Relaxed structures from a DFT study of these cases:
- Re (P63/mmc)
- pseudomorphic Re on Ag(111)

They can include metastable forms and reference structures, such as a clean host or a free molecule. Learned potentials proposed many of the starting structures, and made any amorphous part.

Whole layers (Ag8Re, net moment 0.4 μB), relaxed in r2SCAN+rVV10 with the first 2 atoms held:
9
Lattice="2.8829 0 0 1.4414 2.4966 0 0 0 38.5" pbc="T T F"
Ag 1.441 0.832 2
Ag 2.883 1.664 4.354
Ag 2.882 0 6.705
Ag 1.44 0.832 9.062
Ag 2.881 1.664 11.419
Ag 4.322 2.496 13.778
Ag 1.439 0.831 16.135
Ag 2.88 1.663 18.49
Re 4.321 2.495 20.789

Whole layers (Ag8Re, net moment 0.4 μB), relaxed in r2SCAN+rVV10 with the first 2 atoms held:
9
Lattice="2.8829 0 0 1.4414 2.4966 0 0 0 38.5" pbc="T T F"
Ag 1.441 0.832 2
Ag 2.883 1.664 4.354
Ag 0 0 6.706
Ag 1.441 0.832 9.064
Ag 2.883 1.664 11.42
Ag 1.441 2.496 13.781
Ag 1.441 0.832 16.138
Ag 2.883 1.665 18.498
Re 1.441 0.833 20.803

Whole layers (Ag8Re), relaxed in PBEsol with the first 2 atoms held:
9
Lattice="2.8668 0 0 1.4334 2.4827 0 0 0 38.2848" pbc="T T F"
Ag 1.433 0.828 1.989
Ag 2.867 1.655 4.33
Ag 0.001 0 6.667
Ag 1.435 0.828 9.011
Ag 2.869 1.656 11.356
Ag 0.002 0.001 13.701
Ag 1.435 0.829 16.044
Ag 2.868 1.656 18.394
Re 0.001 0.001 20.664

Whole layers (Ag8Re), relaxed in rev-vdW-DF2 with the first 2 atoms held:
9
Lattice="2.9051 0 0 1.4526 2.5159 0 0 0 38.7976" pbc="T T F"
Ag 1.453 0.839 2.015
Ag 2.905 1.677 4.388
Ag 0 0 6.756
Ag 1.452 0.839 9.131
Ag 2.905 1.677 11.507
Ag 2.905 0 13.884
Ag 1.452 0.839 16.26
Ag 2.904 1.677 18.636
Re 4.356 2.515 20.927

Whole layers (Ag8Re), relaxed in RPBE with the first 2 atoms held:
9
Lattice="2.9775 0 0 1.4888 2.5786 0 0 0 39.7643" pbc="T T F"
Ag 1.489 0.86 2.066
Ag 2.978 1.719 4.497
Ag 2.977 0 6.923
Ag 1.488 0.859 9.354
Ag 2.976 1.719 11.788
Ag 4.464 2.578 14.226
Ag 1.486 0.859 16.664
Ag 2.975 1.718 19.1
Re 4.463 2.578 21.398

Whole layers (Ag8Re2), relaxed in r2SCAN+rVV10 with the first 2 atoms held:
10
Lattice="2.8829 0 0 1.4414 2.4966 0 0 0 38.5" pbc="T T F"
Ag 1.441 0.832 2
Ag 2.883 1.664 4.354
Ag 0 0 6.705
Ag 1.441 0.832 9.064
Ag 2.882 1.664 11.419
Ag 4.323 2.496 13.78
Ag 1.44 0.832 16.139
Ag 2.881 1.664 18.485
Re 4.322 2.496 20.895
Re 1.439 0.831 22.867

Whole layers (Ag8Re2), relaxed in r2SCAN+rVV10 with the first 2 atoms held:
10
Lattice="2.8829 0 0 1.4414 2.4966 0 0 0 38.5" pbc="T T F"
Ag 1.441 0.832 2
Ag 2.883 1.664 4.354
Ag 4.323 2.496 6.705
Ag 1.438 0.83 9.064
Ag 2.878 1.661 11.419
Ag 4.318 2.493 13.78
Ag 1.433 0.827 16.143
Ag 2.874 1.659 18.492
Re 4.315 2.491 20.854
Re 2.873 1.659 22.814

Whole layers (Ag8Re2), relaxed in PBEsol with the first 2 atoms held:
10
Lattice="2.8668 0 0 1.4334 2.4827 0 0 0 38.2848" pbc="T T F"
Ag 1.433 0.828 1.989
Ag 2.867 1.655 4.33
Ag 4.297 2.481 6.666
Ag 1.427 0.824 9.012
Ag 2.859 1.65 11.353
Ag 4.292 2.478 13.701
Ag 1.427 0.824 16.049
Ag 2.864 1.653 18.39
Re 1.434 2.482 20.735
Re 2.868 1.655 22.704

Whole layers (Ag8Re2), relaxed in rev-vdW-DF2 with the first 2 atoms held:
10
Lattice="2.9051 0 0 1.4526 2.5159 0 0 0 38.7976" pbc="T T F"
Ag 1.453 0.839 2.015
Ag 2.905 1.677 4.388
Ag 1.452 2.515 6.757
Ag 1.452 0.838 9.135
Ag 2.904 1.676 11.508
Ag 4.355 2.513 13.888
Ag 1.449 0.835 16.27
Ag 2.9 1.673 18.639
Re 4.352 2.511 21.004
Re 2.9 1.673 22.969

Whole layers (Ag8Re2), relaxed in RPBE with the first 2 atoms held:
10
Lattice="2.9775 0 0 1.4888 2.5786 0 0 0 39.7643" pbc="T T F"
Ag 1.489 0.86 2.066
Ag 2.978 1.719 4.497
Ag 4.461 2.576 6.922
Ag 1.479 0.854 9.358
Ag 2.964 1.712 11.789
Ag 4.45 2.57 14.229
Ag 1.473 0.851 16.673
Ag 2.964 1.711 19.106
Re 4.454 2.572 21.496
Re 2.965 1.712 23.435

Whole layers (Ag8Re3), relaxed in r2SCAN+rVV10 with the first 2 atoms held:
11
Lattice="2.8829 0 0 1.4414 2.4966 0 0 0 38.5" pbc="T T F"
Ag 1.441 0.832 2
Ag 2.883 1.664 4.354
Ag 1.445 2.496 6.706
Ag 1.449 0.831 9.066
Ag 2.894 1.663 11.422
Ag 1.457 2.495 13.784
Ag 1.461 0.83 16.145
Ag 2.906 1.662 18.497
Re 1.467 2.494 20.85
Re 2.927 1.658 22.933
Re 1.466 2.494 25.003

Whole layers (Ag8Re3), relaxed in r2SCAN+rVV10 with the first 2 atoms held:
11
Lattice="2.8829 0 0 1.4414 2.4966 0 0 0 38.5" pbc="T T F"
Ag 1.441 0.832 2
Ag 2.883 1.664 4.354
Ag 0.003 0.001 6.707
Ag 1.447 0.835 9.068
Ag 2.891 1.668 11.427
Ag 0.012 0.005 13.788
Ag 1.456 0.838 16.148
Ag 2.901 1.671 18.501
Re 0.019 0.008 20.853
Re 2.903 1.672 22.959
Re 1.461 0.84 25.02

Whole layers (Ag8Re3), relaxed in PBEsol with the first 2 atoms held:
11
Lattice="2.8668 0 0 1.4334 2.4827 0 0 0 38.2848" pbc="T T F"
Ag 1.433 0.828 1.989
Ag 2.867 1.655 4.33
Ag 0.007 0.002 6.666
Ag 1.446 0.831 9.012
Ag 2.885 1.66 11.355
Ag 0.02 0.005 13.703
Ag 1.454 0.832 16.051
Ag 2.886 1.659 18.394
Re 0.018 0.003 20.727
Re 2.884 1.657 22.823
Re 0.017 0.003 24.898

Whole layers (Ag8Re3), relaxed in rev-vdW-DF2 with the first 2 atoms held:
11
Lattice="2.9051 0 0 1.4526 2.5159 0 0 0 38.7976" pbc="T T F"
Ag 1.453 0.839 2.015
Ag 2.905 1.677 4.388
Ag 1.458 2.515 6.756
Ag 1.463 0.837 9.133
Ag 2.921 1.675 11.507
Ag 1.474 2.513 13.887
Ag 1.479 0.835 16.266
Ag 2.936 1.672 18.638
Re 1.484 2.511 20.991
Re 2.938 1.673 23.081
Re 1.486 2.511 25.153

Whole layers (Ag8Re3), relaxed in RPBE with the first 2 atoms held:
11
Lattice="2.9775 0 0 1.4888 2.5786 0 0 0 39.7643" pbc="T T F"
Ag 1.489 0.86 2.066
Ag 2.978 1.719 4.497
Ag 0 0.001 6.922
Ag 1.49 0.862 9.357
Ag 2.979 1.722 11.79
Ag 0.003 0.005 14.23
Ag 1.493 0.866 16.672
Ag 2.978 1.724 19.104
Re 2.98 0.005 21.49
Re 3.136 1.815 23.536
Re 4.452 2.575 25.573

Whole layers (Ag8Re3), relaxed in r2SCAN+rVV10 with the first 2 atoms held:
11
Lattice="2.8829 0 0 1.4414 2.4966 0 0 0 38.5" pbc="T T F"
Ag 1.441 0.832 2
Ag 2.883 1.664 4.354
Ag 1.44 2.495 6.705
Ag 1.44 0.83 9.064
Ag 2.881 1.661 11.42
Ag 4.322 2.494 13.782
Ag 1.44 0.831 16.142
Ag 2.881 1.664 18.494
Re 0.004 0.004 20.847
Re 2.951 1.707 22.929
Re 2.883 0.003 24.997

Whole layers (Ag8Re), relaxed in r2SCAN+rVV10 with the first 2 atoms held:
9
Lattice="2.8829 0 0 1.4414 2.4966 0 0 0 38.5" pbc="T T F"
Ag 1.441 0.832 2
Ag 2.883 1.664 4.354
Ag 0 0 6.706
Ag 1.441 0.832 9.066
Ag 2.883 1.664 11.424
Ag 0 0 13.793
Ag 1.441 0.832 16.136
Re 2.883 1.664 18.44
Ag 0 0 20.743

Whole layers (Ag8Re), relaxed in r2SCAN+rVV10 with the first 2 atoms held:
9
Lattice="2.8829 0 0 1.4414 2.4966 0 0 0 38.5" pbc="T T F"
Ag 1.441 0.832 2
Ag 2.883 1.664 4.354
Ag 0 0 6.707
Ag 1.441 0.832 9.067
Ag 2.882 1.664 11.428
Ag 2.882 0 13.799
Ag 1.441 0.832 16.147
Re 2.882 1.665 18.447
Ag 1.441 0.833 20.742

Whole layers (Ag8Re), relaxed in PBEsol with the first 2 atoms held:
9
Lattice="2.8668 0 0 1.4334 2.4827 0 0 0 38.2848" pbc="T T F"
Ag 1.433 0.828 1.989
Ag 2.867 1.655 4.33
Ag 1.436 2.481 6.667
Ag 1.438 0.825 9.013
Ag 2.874 1.651 11.358
Ag 1.442 2.477 13.713
Ag 1.444 0.821 16.051
Re 2.878 1.647 18.328
Ag 1.446 0.819 20.602

Whole layers (Ag8Re), relaxed in rev-vdW-DF2 with the first 2 atoms held:
9
Lattice="2.9051 0 0 1.4526 2.5159 0 0 0 38.7976" pbc="T T F"
Ag 1.453 0.839 2.015
Ag 2.905 1.677 4.388
Ag 0 0 6.757
Ag 1.452 0.839 9.135
Ag 2.905 1.677 11.513
Ag 2.904 0 13.902
Ag 1.452 0.839 16.267
Re 2.904 1.677 18.563
Ag 1.452 0.839 20.859

Whole layers (Ag8Re), relaxed in RPBE with the first 2 atoms held:
9
Lattice="2.9775 0 0 1.4888 2.5786 0 0 0 39.7643" pbc="T T F"
Ag 1.489 0.86 2.066
Ag 2.978 1.719 4.497
Ag 0 0 6.923
Ag 1.489 0.86 9.358
Ag 2.978 1.719 11.797
Ag 0 0 14.25
Ag 1.489 0.86 16.674
Re 2.978 1.719 18.983
Ag 1.489 0.859 21.283
